Relaxed surfaces of InSnCo2W4 (Cmcm)

Miller indices refer to the conventional cell with roughly a = 4.4 Å, b = 27.3 Å, c = 4.4 Å. A slab's termination, or an adsorbate's site, needn't be the most stable one. Unless it was free, the lattice is the bulk crystal's, which may come from another functional.

A (010) slab with NH3 added as an adsorbate (Co16H3In8NSn8W32), relaxed in RPBE with the first 32 atoms held:
68
Lattice="4.4868 4.4878 0 -4.4868 4.4878 0 0 0 39.2447" pbc="T T F"
Sn -3.365 4.488 5.935
Sn 1.122 4.488 5.935
In -1.122 2.244 5.983
In -1.122 6.732 5.983
Co 1.122 2.244 7.893
Co -1.122 4.488 7.889
Co 3.365 4.488 7.889
Co 1.122 6.732 7.893
W -1.122 2.244 9.114
W -3.365 4.488 9.1
W 1.122 4.488 9.1
W -1.122 6.732 9.114
W 1.122 2.244 10.735
W -1.122 4.488 10.734
W 3.365 4.488 10.734
W 1.122 6.732 10.735
W -1.122 2.244 12.329
W -3.365 4.488 12.323
W 1.122 4.488 12.323
W -1.122 6.732 12.329
W 1.122 2.244 13.929
W -1.122 4.488 13.923
W 3.365 4.488 13.923
W 1.122 6.732 13.929
Co -1.122 2.244 15.244
Co -3.365 4.488 15.239
Co 1.122 4.488 15.239
Co -1.122 6.732 15.244
In 1.122 2.244 16.949
Sn -1.122 4.488 16.889
Sn 3.365 4.488 16.889
In 1.122 6.732 16.949
In -1.12 4.492 19.798
In 3.367 4.492 19.798
Sn 1.123 2.245 19.859
Sn 1.123 6.734 19.858
Co -1.122 2.252 21.503
Co -3.361 4.488 21.503
Co 1.126 4.489 21.503
Co -1.121 6.74 21.503
W 1.123 2.247 22.824
W -1.12 4.492 22.818
W 3.368 4.492 22.818
W 1.123 6.735 22.824
W -1.12 2.248 24.419
W -3.363 4.492 24.414
W 1.124 4.492 24.418
W -1.12 6.736 24.418
W 1.124 2.251 26.01
W -1.117 4.492 26.008
W 3.365 4.492 26.008
W 1.124 6.733 26.01
W -1.12 2.249 27.636
W -3.363 4.492 27.592
W -1.12 6.737 27.636
W 1.124 4.492 27.66
Co 1.124 2.279 28.872
Co -1.089 4.494 28.869
Co 3.339 4.494 28.869
Co 1.123 6.705 28.872
In -3.36 4.494 30.527
Sn -1.118 2.249 30.693
Sn -1.116 6.737 30.693
In 1.126 4.491 31.167
N -3.349 4.5 32.918
H -2.515 4.01 33.251
H -3.341 5.46 33.269
H 0.304 8.506 33.265
